Relaxed structures from a DFT study of PhSH adsorbed on bare Co(0001)

They can include metastable forms and reference structures, such as a clean host or a free molecule. Learned potentials proposed many of the starting structures, and made any amorphous part.

A slab (C6Co64H6S, net moment 115.4 μB), relaxed in r2SCAN+rVV10 with the first 32 atoms held:
77
Lattice="9.8533 0 0 -4.9267 8.5332 0 0 0 27" pbc="T T F"
Co 0 1.422 5
Co 2.463 1.422 5
Co 4.927 1.422 5
Co 7.39 1.422 5
Co -1.232 3.555 5
Co 1.232 3.555 5
Co 3.695 3.555 5
Co 6.158 3.555 5
Co -2.463 5.689 5
Co 0 5.689 5
Co 2.463 5.689 5
Co 4.927 5.689 5
Co -3.695 7.822 5
Co -1.232 7.822 5
Co 1.232 7.822 5
Co 3.695 7.822 5
Co 1.232 0.711 7.001
Co 3.695 0.711 7.001
Co 6.158 0.711 7.001
Co 8.622 0.711 7.001
Co 0 2.844 7.001
Co 2.463 2.844 7.001
Co 4.927 2.844 7.001
Co 7.39 2.844 7.001
Co -1.232 4.978 7.001
Co 1.232 4.978 7.001
Co 3.695 4.978 7.001
Co 6.158 4.978 7.001
Co -2.463 7.111 7.001
Co 0 7.111 7.001
Co 2.463 7.111 7.001
Co 4.927 7.111 7.001
Co 3.659 3.575 9.049
Co -0.027 1.439 9.078
Co 2.416 1.439 9.07
Co 4.888 1.445 9.06
Co 7.355 1.441 9.064
Co -1.273 3.578 9.052
Co 1.194 3.579 9.057
Co 6.119 3.576 9.06
Co -2.507 5.713 9.056
Co -0.039 5.71 9.058
Co 2.423 5.709 9.057
Co 4.888 5.72 9.069
Co -3.741 7.848 9.115
Co -1.275 7.846 9.056
Co 1.191 7.845 9.052
Co 3.666 7.835 9.078
Co 3.669 0.729 10.982
Co 6.111 0.724 10.982
Co 8.568 0.741 10.981
Co -0.03 2.886 10.972
Co 2.435 2.863 10.98
Co 4.884 2.868 10.986
Co 7.354 2.876 10.983
Co -1.258 4.997 10.979
Co 1.202 4.993 10.989
Co 3.664 4.991 10.979
Co 6.13 4.989 10.981
Co -2.448 7.101 10.989
Co -0.031 7.123 10.978
Co 2.412 7.115 10.973
Co 1.231 0.75 11.094
Co 4.893 7.089 11.091
S -4.505 8.283 12.883
C 8.874 0.54 13.686
H -0.041 2.478 13.71
H 2.77 7.269 13.701
C -0.951 1.918 13.903
C 2.781 8.337 13.898
H -3.808 7.868 13.984
C 6.56 0.46 14.332
C 7.748 2.562 14.336
C 6.578 1.836 14.539
H -2.095 3.636 14.476
H 0.718 8.43 14.468
H 5.671 2.348 14.836

A slab (C6Co64H6S, net moment 115 μB), relaxed in r2SCAN+rVV10 with the first 32 atoms held:
77
Lattice="9.8533 0 0 -4.9267 8.5332 0 0 0 27" pbc="T T F"
Co 0 1.422 5
Co 2.463 1.422 5
Co 4.927 1.422 5
Co 7.39 1.422 5
Co -1.232 3.555 5
Co 1.232 3.555 5
Co 3.695 3.555 5
Co 6.158 3.555 5
Co -2.463 5.689 5
Co 0 5.689 5
Co 2.463 5.689 5
Co 4.927 5.689 5
Co -3.695 7.822 5
Co -1.232 7.822 5
Co 1.232 7.822 5
Co 3.695 7.822 5
Co 1.232 0.711 7.001
Co 3.695 0.711 7.001
Co 6.158 0.711 7.001
Co 8.622 0.711 7.001
Co 0 2.844 7.001
Co 2.463 2.844 7.001
Co 4.927 2.844 7.001
Co 7.39 2.844 7.001
Co -1.232 4.978 7.001
Co 1.232 4.978 7.001
Co 3.695 4.978 7.001
Co 6.158 4.978 7.001
Co -2.463 7.111 7.001
Co 0 7.111 7.001
Co 2.463 7.111 7.001
Co 4.927 7.111 7.001
Co -1.277 3.573 9.032
Co 1.196 3.584 9.031
Co 3.659 3.585 9.044
Co 6.12 3.579 9.047
Co -0.034 5.721 9.041
Co -0.023 1.43 9.068
Co 2.422 1.435 9.077
Co 4.883 1.435 9.054
Co 7.354 1.436 9.059
Co -2.503 5.73 9.063
Co 2.439 5.72 9.095
Co 4.888 5.704 9.072
Co -1.277 7.843 9.084
Co 1.204 7.84 9.057
Co 3.645 7.839 9.079
Co -3.723 7.853 9.123
Co -0.035 2.898 10.947
Co 2.438 2.895 10.944
Co -1.225 4.973 10.938
Co 3.648 0.744 11.004
Co 6.122 0.734 11.001
Co 8.605 0.771 10.979
Co 4.898 2.855 10.952
Co 7.353 2.85 10.966
Co 1.181 4.969 10.965
Co 6.175 4.976 10.97
Co -0.022 7.115 10.989
Co 4.871 7.12 10.997
Co 1.19 0.798 11.14
Co 3.664 4.964 11.065
Co -2.446 7.078 11.104
Co 2.406 7.13 11.119
H 1.122 7.878 12.05
S 3.542 6.233 12.918
C 0.072 0.071 13.029
C -3.522 6.502 13.024
C 5.055 7.166 12.994
C 2.521 0.161 13.085
C 1.265 0.831 13.193
C -2.325 7.262 13.152
H 8.963 0.536 13.254
H 3.425 0.73 13.315
H 6.345 5.437 13.265
H 1.221 1.857 13.537
H -1.413 6.795 13.503

A slab (C6Co64H6S, net moment 102.3 μB), relaxed in rev-vdW-DF2 with the first 32 atoms held:
77
Lattice="9.8918 0 0 -4.9459 8.5665 0 0 0 27.1053" pbc="T T F"
Co 0 1.428 5.019
Co 2.473 1.428 5.019
Co 4.946 1.428 5.019
Co 7.419 1.428 5.019
Co -1.237 3.569 5.019
Co 1.237 3.569 5.019
Co 3.709 3.569 5.019
Co 6.182 3.569 5.019
Co -2.473 5.711 5.019
Co 0 5.711 5.019
Co 2.473 5.711 5.019
Co 4.946 5.711 5.019
Co -3.709 7.853 5.019
Co -1.237 7.853 5.019
Co 1.237 7.853 5.019
Co 3.709 7.853 5.019
Co 1.237 0.714 7.028
Co 3.709 0.714 7.028
Co 6.182 0.714 7.028
Co 8.656 0.714 7.028
Co 0 2.855 7.028
Co 2.473 2.855 7.028
Co 4.946 2.855 7.028
Co 7.419 2.855 7.028
Co -1.237 4.997 7.028
Co 1.237 4.997 7.028
Co 3.709 4.997 7.028
Co 6.182 4.997 7.028
Co -2.473 7.139 7.028
Co 0 7.139 7.028
Co 2.473 7.139 7.028
Co 4.946 7.139 7.028
Co 6.184 3.564 9.043
Co -0.005 1.42 9.062
Co 2.478 1.424 9.081
Co 4.944 1.421 9.059
Co 7.437 1.415 9.065
Co -1.228 3.57 9.059
Co 1.246 3.561 9.079
Co 3.708 3.561 9.058
Co -2.463 5.709 9.058
Co 0.005 5.707 9.059
Co 2.475 5.715 9.065
Co 4.949 5.726 9.064
Co -3.714 7.842 9.067
Co 1.246 7.844 9.066
Co -1.233 7.856 9.077
Co 3.729 7.858 9.1
Co 1.225 0.706 10.985
Co 6.173 0.718 10.976
Co -0.021 2.878 11.01
Co 4.976 2.866 10.986
Co 7.399 2.871 10.978
Co -1.226 4.997 10.999
Co 1.235 5.006 11.004
Co 3.712 4.978 10.972
Co 6.191 4.963 10.977
Co -2.459 7.103 11.01
Co 0.011 7.124 11.003
Co 2.461 7.128 11.032
Co 3.763 0.697 11.066
Co 8.61 0.747 11.1
Co 2.488 2.9 11.063
Co 4.953 7.071 11.113
S 2.78 1.58 12.847
C 1.245 0.688 12.999
C -0.003 1.411 12.986
C -3.706 7.811 12.979
C 8.647 0.699 13.127
C 4.949 7.095 13.139
C 3.713 7.827 13.066
H 0.017 2.486 13.23
H -2.763 7.287 13.212
H 2.788 7.297 13.337
H 7.77 1.217 13.52
H 4.957 6.075 13.528
H 3.227 1.734 14.165

A slab (C6Co64H6S, net moment 105.6 μB), relaxed in vdW-DF2 with the first 32 atoms held:
77
Lattice="10.2031 0 0 -5.1016 8.8362 0 0 0 27.9585" pbc="T T F"
Co 0 1.472 5.178
Co 2.55 1.472 5.178
Co 5.102 1.472 5.178
Co 7.652 1.472 5.178
Co -1.276 3.681 5.178
Co 1.276 3.681 5.178
Co 3.826 3.681 5.178
Co 6.377 3.681 5.178
Co -2.55 5.891 5.178
Co 0 5.891 5.178
Co 2.55 5.891 5.178
Co 5.102 5.891 5.178
Co -3.826 8.1 5.178
Co -1.276 8.1 5.178
Co 1.276 8.1 5.178
Co 3.826 8.1 5.178
Co 1.276 0.736 7.249
Co 3.826 0.736 7.249
Co 6.377 0.736 7.249
Co 8.928 0.736 7.249
Co 0 2.945 7.249
Co 2.55 2.945 7.249
Co 5.102 2.945 7.249
Co 7.652 2.945 7.249
Co -1.276 5.155 7.249
Co 1.276 5.155 7.249
Co 3.826 5.155 7.249
Co 6.377 5.155 7.249
Co -2.55 7.363 7.249
Co 0 7.363 7.249
Co 2.55 7.363 7.249
Co 5.102 7.363 7.249
Co 3.84 3.676 9.35
Co -3.816 8.091 9.349
Co 0.014 1.469 9.351
Co 2.582 1.453 9.383
Co 5.098 1.454 9.38
Co 7.665 1.469 9.354
Co -1.263 3.675 9.361
Co 1.287 3.673 9.353
Co 6.392 3.673 9.353
Co -2.536 5.883 9.351
Co 0.011 5.883 9.353
Co 2.563 5.883 9.357
Co 5.114 5.882 9.354
Co -1.262 8.114 9.383
Co 1.291 8.092 9.352
Co 3.837 8.093 9.354
Co 1.26 0.734 11.336
Co 6.409 0.731 11.345
Co 2.551 2.963 11.339
Co 5.122 2.96 11.341
Co -2.551 7.338 11.338
Co 0.022 7.34 11.344
Co 5.102 7.351 11.348
Co 8.934 0.732 11.356
Co 0.008 2.945 11.359
Co 7.663 2.942 11.363
Co -1.264 5.146 11.359
Co 1.284 5.149 11.364
Co 3.835 5.149 11.359
Co 6.386 5.146 11.356
Co 2.56 7.356 11.359
Co 3.841 0.742 11.516
S 3.916 0.738 13.967
H 3.639 2.02 14.303
C 2.366 0.026 14.591
H 1.234 1.873 14.598
H -1.879 6.878 14.656
C 1.213 0.804 14.774
C -2.771 7.476 14.799
C 0.02 0.183 15.164
C 6.23 6.866 15.175
H 9.331 0.783 15.292
H 6.201 5.793 15.315
C 5.074 7.634 15.355
H 4.143 7.157 15.632

The free adsorbate (C6H6S), relaxed in rev-vdW-DF2:
13
C6H6S
S 2.759 -0.577 0.502
C 1.056 -0.199 0.196
C 0.132 -1.149 -0.255
C -1.194 -0.781 -0.473
C -1.615 0.529 -0.247
C -0.692 1.474 0.202
C 0.635 1.118 0.424
H 2.689 -1.886 0.17
H 0.447 -2.178 -0.437
H -1.905 -1.532 -0.824
H -2.654 0.811 -0.419
H -1.007 2.503 0.384
H 1.35 1.865 0.776

The free adsorbate (C6H6S), relaxed in vdW-DF2:
13
C6H6S
S 2.781 -0.586 0.502
C 1.055 -0.2 0.197
C 0.128 -1.152 -0.256
C -1.203 -0.783 -0.475
C -1.623 0.532 -0.248
C -0.697 1.48 0.203
C 0.634 1.121 0.426
H 2.716 -1.891 0.173
H 0.439 -2.174 -0.435
H -1.909 -1.526 -0.823
H -2.653 0.813 -0.42
H -1.009 2.501 0.382
H 1.342 1.863 0.776

A slab (C6Co64H6S, net moment 102.7 μB), relaxed in rev-vdW-DF2 with the first 32 atoms held:
77
Lattice="9.8918 0 0 -4.9459 8.5665 0 0 0 27.1053" pbc="T T F"
Co 0 1.428 5.019
Co 2.473 1.428 5.019
Co 4.946 1.428 5.019
Co 7.419 1.428 5.019
Co -1.237 3.569 5.019
Co 1.237 3.569 5.019
Co 3.709 3.569 5.019
Co 6.182 3.569 5.019
Co -2.473 5.711 5.019
Co 0 5.711 5.019
Co 2.473 5.711 5.019
Co 4.946 5.711 5.019
Co -3.709 7.853 5.019
Co -1.237 7.853 5.019
Co 1.237 7.853 5.019
Co 3.709 7.853 5.019
Co 1.237 0.714 7.028
Co 3.709 0.714 7.028
Co 6.182 0.714 7.028
Co 8.656 0.714 7.028
Co 0 2.855 7.028
Co 2.473 2.855 7.028
Co 4.946 2.855 7.028
Co 7.419 2.855 7.028
Co -1.237 4.997 7.028
Co 1.237 4.997 7.028
Co 3.709 4.997 7.028
Co 6.182 4.997 7.028
Co -2.473 7.139 7.028
Co 0 7.139 7.028
Co 2.473 7.139 7.028
Co 4.946 7.139 7.028
Co 4.947 5.721 9.04
Co 0.006 1.415 9.079
Co 2.469 1.427 9.083
Co 4.949 1.431 9.055
Co 7.426 1.433 9.072
Co -1.229 3.58 9.064
Co 1.237 3.585 9.065
Co 3.713 3.569 9.053
Co 6.184 3.57 9.056
Co -2.452 5.709 9.066
Co 0.004 5.698 9.103
Co 2.458 5.707 9.066
Co -3.704 7.861 9.072
Co -1.224 7.854 9.067
Co 1.233 7.853 9.059
Co 3.714 7.865 9.058
Co 3.734 0.726 11.015
Co 6.179 0.718 10.991
Co 0.008 2.849 10.977
Co 2.509 2.881 11.002
Co 4.944 2.852 10.992
Co 7.377 2.879 11.007
Co 3.738 5.012 10.973
Co 6.147 5.02 10.97
Co -2.484 7.143 10.99
Co 4.939 7.121 10.986
Co 0.013 7.154 11.031
Co 2.492 7.158 10.97
Co 1.262 0.692 11.12
Co 8.619 0.701 11.074
Co -1.301 5.015 11.101
Co 1.296 5.024 11.119
H -2.386 8.527 12.013
S -0.079 1.2 12.901
C -0.056 2.994 12.956
C -1.294 3.743 12.982
C 1.204 3.701 13.007
C -1.27 5.169 13.127
C -0.006 5.854 13.054
H 7.675 3.198 13.239
C 1.231 5.125 13.156
H 2.106 3.124 13.261
H 0.01 6.924 13.311
H 2.123 5.622 13.543
H -2.15 5.698 13.501

A slab (C6Co64H6S, net moment 105.7 μB), relaxed in vdW-DF2 with the first 32 atoms held:
77
Lattice="10.2031 0 0 -5.1016 8.8362 0 0 0 27.9585" pbc="T T F"
Co 0 1.472 5.178
Co 2.55 1.472 5.178
Co 5.102 1.472 5.178
Co 7.652 1.472 5.178
Co -1.276 3.681 5.178
Co 1.276 3.681 5.178
Co 3.826 3.681 5.178
Co 6.377 3.681 5.178
Co -2.55 5.891 5.178
Co 0 5.891 5.178
Co 2.55 5.891 5.178
Co 5.102 5.891 5.178
Co -3.826 8.1 5.178
Co -1.276 8.1 5.178
Co 1.276 8.1 5.178
Co 3.826 8.1 5.178
Co 1.276 0.736 7.249
Co 3.826 0.736 7.249
Co 6.377 0.736 7.249
Co 8.928 0.736 7.249
Co 0 2.945 7.249
Co 2.55 2.945 7.249
Co 5.102 2.945 7.249
Co 7.652 2.945 7.249
Co -1.276 5.155 7.249
Co 1.276 5.155 7.249
Co 3.826 5.155 7.249
Co 6.377 5.155 7.249
Co -2.55 7.363 7.249
Co 0 7.363 7.249
Co 2.55 7.363 7.249
Co 5.102 7.363 7.249
Co 1.281 3.669 9.349
Co 3.836 3.673 9.345
Co 6.385 3.674 9.348
Co 0.012 5.885 9.346
Co 2.564 5.886 9.348
Co 5.111 5.884 9.343
Co 1.287 8.093 9.345
Co 0.013 1.449 9.415
Co 2.549 1.453 9.376
Co 5.111 1.467 9.351
Co 7.672 1.46 9.362
Co -1.263 3.672 9.351
Co -2.542 5.889 9.35
Co -3.811 8.108 9.379
Co -1.263 8.094 9.357
Co 3.839 8.111 9.362
Co 6.379 0.73 11.342
Co 5.105 2.934 11.35
Co 2.58 2.962 11.331
Co 7.631 2.962 11.332
Co 3.835 5.146 11.348
Co -1.273 5.163 11.333
Co 1.292 5.16 11.337
Co 6.383 5.155 11.345
Co 5.1 7.312 11.324
Co 0.027 7.354 11.344
Co 2.556 7.357 11.342
Co 3.858 0.736 11.378
Co 0.013 2.971 11.359
Co -2.528 7.335 11.373
Co 1.3 0.727 11.527
Co 8.893 0.733 11.464
H -2.431 8.782 12.358
S -0.124 0.922 13.429
C -0.125 2.611 14.133
H 7.923 2.78 14.202
H 2.029 2.72 14.277
C -1.337 3.266 14.425
C 1.094 3.231 14.47
C -1.325 4.541 15.003
C 1.096 4.506 15.049
H -2.263 5.044 15.204
H 2.041 4.981 15.285
C -0.11 5.167 15.308
H -0.104 6.159 15.741
